Relaxed structures from a DFT study of NH adsorbed on Rh(111) precovered with 13.9 F per nm²

They can include metastable forms and reference structures, such as a clean host or a free molecule. Learned potentials proposed many of the starting structures, and made any amorphous part.

A slab (F14HNRh64), relaxed in rev-vdW-DF2 with the first 32 atoms held:
80
Lattice="10.7803 0 0 -5.3901 9.336 0 0 0 22.5" pbc="T T F"
Rh 0 1.556 6
Rh 2.695 1.556 6
Rh 5.39 1.556 6
Rh 8.085 1.556 6
Rh -1.347 3.89 6
Rh 1.347 3.89 6
Rh 4.043 3.89 6
Rh 6.738 3.89 6
Rh -2.695 6.224 6
Rh 0 6.224 6
Rh 2.695 6.224 6
Rh 5.39 6.224 6
Rh -4.043 8.558 6
Rh -1.348 8.558 6
Rh 1.348 8.558 6
Rh 4.043 8.558 6
Rh 1.347 0.778 8.2
Rh 4.043 0.778 8.2
Rh 6.738 0.778 8.2
Rh 9.433 0.778 8.2
Rh 0 3.112 8.2
Rh 2.695 3.112 8.2
Rh 5.39 3.112 8.2
Rh 8.085 3.112 8.2
Rh -1.347 5.446 8.2
Rh 1.347 5.446 8.2
Rh 4.043 5.446 8.2
Rh 6.738 5.446 8.2
Rh -2.695 7.78 8.2
Rh 0 7.78 8.2
Rh 2.695 7.78 8.2
Rh 5.39 7.78 8.2
Rh 1.305 7.001 10.35
Rh 2.637 0.034 10.399
Rh 5.345 0.039 10.4
Rh 8.042 0.041 10.404
Rh 10.725 0.036 10.406
Rh 1.326 2.37 10.37
Rh 3.998 2.359 10.403
Rh 6.685 2.361 10.399
Rh 9.406 2.376 10.374
Rh -0.051 4.691 10.405
Rh 2.654 4.678 10.387
Rh 5.347 4.686 10.405
Rh 8.034 4.694 10.401
Rh -1.397 7.036 10.395
Rh 3.992 7.002 10.361
Rh 6.678 7.037 10.4
Rh 2.714 1.532 12.546
Rh 6.76 3.854 12.538
Rh 2.7 6.202 12.527
Rh 5.409 6.22 12.544
Rh 1.332 8.524 12.489
Rh -1.316 8.554 12.539
Rh 5.493 1.51 12.602
Rh 0.034 1.591 12.607
Rh -1.324 3.915 12.564
Rh 1.369 3.873 12.557
Rh 4.065 3.86 12.579
Rh -2.656 6.224 12.555
Rh 0.048 6.231 12.551
Rh 3.993 8.438 12.615
Rh -4.023 8.546 12.555
Rh 8.105 1.515 12.651
N 9.51 0.67 13.69
F 3.275 2.76 14.143
F 1.919 5.124 14.147
F 4.599 5.122 14.131
F 7.251 5.175 14.112
F -2.068 7.441 14.14
F 1.893 0.425 14.163
F 4.654 0.447 14.162
F 0.558 2.727 14.22
F 5.975 2.729 14.188
F 8.53 2.908 14.203
F -0.735 5.124 14.161
F 5.97 7.507 14.165
F 0.698 7.577 14.166
F 3.325 7.507 14.271
H 9.525 0.696 14.726

A slab (F14HNRh64), relaxed in rev-vdW-DF2 with the first 32 atoms held:
80
Lattice="10.7803 0 0 -5.3901 9.336 0 0 0 22.5" pbc="T T F"
Rh 0 1.556 6
Rh 2.695 1.556 6
Rh 5.39 1.556 6
Rh 8.085 1.556 6
Rh -1.347 3.89 6
Rh 1.347 3.89 6
Rh 4.043 3.89 6
Rh 6.738 3.89 6
Rh -2.695 6.224 6
Rh 0 6.224 6
Rh 2.695 6.224 6
Rh 5.39 6.224 6
Rh -4.043 8.558 6
Rh -1.348 8.558 6
Rh 1.348 8.558 6
Rh 4.043 8.558 6
Rh 1.347 0.778 8.2
Rh 4.043 0.778 8.2
Rh 6.738 0.778 8.2
Rh 9.433 0.778 8.2
Rh 0 3.112 8.2
Rh 2.695 3.112 8.2
Rh 5.39 3.112 8.2
Rh 8.085 3.112 8.2
Rh -1.347 5.446 8.2
Rh 1.347 5.446 8.2
Rh 4.043 5.446 8.2
Rh 6.738 5.446 8.2
Rh -2.695 7.78 8.2
Rh 0 7.78 8.2
Rh 2.695 7.78 8.2
Rh 5.39 7.78 8.2
Rh 2.644 0.034 10.399
Rh 5.355 0.03 10.415
Rh 8.052 0.04 10.397
Rh 10.734 0.032 10.405
Rh 1.337 2.365 10.374
Rh 4.005 2.354 10.401
Rh 6.689 2.358 10.395
Rh 9.41 2.366 10.374
Rh -0.038 4.667 10.358
Rh 2.653 4.687 10.392
Rh 5.35 4.685 10.404
Rh 8.044 4.691 10.395
Rh -1.39 7.04 10.393
Rh 1.312 7.02 10.383
Rh 3.994 7.001 10.364
Rh 6.685 7.037 10.398
Rh 2.706 1.537 12.537
Rh 1.359 3.885 12.544
Rh 6.775 3.855 12.54
Rh -2.645 6.226 12.541
Rh 0.013 6.212 12.49
Rh 5.427 6.214 12.534
Rh 1.32 8.538 12.527
Rh 5.49 1.53 12.588
Rh 8.115 1.537 12.646
Rh 0.028 1.582 12.617
Rh -1.309 3.928 12.562
Rh 4.063 3.872 12.58
Rh 2.685 6.227 12.557
Rh 4.01 8.444 12.615
Rh -4.012 8.541 12.565
Rh -1.297 8.517 12.571
N 9.491 0.668 13.7
F 4.486 0.524 14.114
F 3.223 2.818 14.132
F 4.639 5.074 14.131
F 1.874 5.199 14.149
F 7.279 5.169 14.108
F 1.835 0.438 14.163
F 5.99 2.702 14.19
F 0.539 2.766 14.208
F 8.547 2.913 14.214
F -0.693 5.218 14.157
F -2.004 7.45 14.172
F 3.455 7.367 14.235
F 6.031 7.481 14.163
F 1.267 8.556 14.432
H 9.484 0.708 14.737

A slab (F14HNRh64), relaxed in rev-vdW-DF2 with the first 32 atoms held:
80
Lattice="10.7803 0 0 -5.3901 9.336 0 0 0 22.5" pbc="T T F"
Rh 0 1.556 6
Rh 2.695 1.556 6
Rh 5.39 1.556 6
Rh 8.085 1.556 6
Rh -1.347 3.89 6
Rh 1.347 3.89 6
Rh 4.043 3.89 6
Rh 6.738 3.89 6
Rh -2.695 6.224 6
Rh 0 6.224 6
Rh 2.695 6.224 6
Rh 5.39 6.224 6
Rh -4.043 8.558 6
Rh -1.348 8.558 6
Rh 1.348 8.558 6
Rh 4.043 8.558 6
Rh 1.347 0.778 8.2
Rh 4.043 0.778 8.2
Rh 6.738 0.778 8.2
Rh 9.433 0.778 8.2
Rh 0 3.112 8.2
Rh 2.695 3.112 8.2
Rh 5.39 3.112 8.2
Rh 8.085 3.112 8.2
Rh -1.347 5.446 8.2
Rh 1.347 5.446 8.2
Rh 4.043 5.446 8.2
Rh 6.738 5.446 8.2
Rh -2.695 7.78 8.2
Rh 0 7.78 8.2
Rh 2.695 7.78 8.2
Rh 5.39 7.78 8.2
Rh 2.642 0.034 10.399
Rh 5.353 0.029 10.415
Rh 8.05 0.04 10.397
Rh 10.731 0.032 10.405
Rh 1.334 2.365 10.374
Rh 4.002 2.354 10.401
Rh 6.686 2.358 10.394
Rh 9.408 2.366 10.374
Rh -0.041 4.667 10.358
Rh 2.65 4.687 10.392
Rh 5.347 4.685 10.404
Rh 8.041 4.691 10.395
Rh -1.393 7.039 10.393
Rh 1.309 7.021 10.384
Rh 3.992 7.001 10.364
Rh 6.682 7.037 10.398
Rh 2.701 1.537 12.536
Rh 1.354 3.886 12.544
Rh 6.77 3.855 12.54
Rh -2.65 6.226 12.542
Rh 0.008 6.212 12.49
Rh 5.422 6.214 12.534
Rh 1.314 8.54 12.529
Rh 5.484 1.531 12.587
Rh 8.11 1.538 12.644
Rh 0.023 1.583 12.618
Rh -1.315 3.928 12.562
Rh 4.059 3.872 12.58
Rh 2.68 6.227 12.557
Rh 4.006 8.444 12.614
Rh -4.018 8.541 12.565
Rh -1.304 8.517 12.57
N 9.486 0.668 13.699
F 4.473 0.527 14.112
F 3.214 2.82 14.132
F 4.631 5.075 14.131
F 1.865 5.201 14.149
F 7.272 5.171 14.108
F 1.825 0.438 14.163
F 5.982 2.702 14.19
F 0.532 2.768 14.208
F 8.539 2.913 14.214
F -0.7 5.219 14.156
F 3.445 7.367 14.235
F -2.01 7.451 14.173
F 6.023 7.481 14.163
F 1.266 8.579 14.433
H 9.476 0.707 14.735
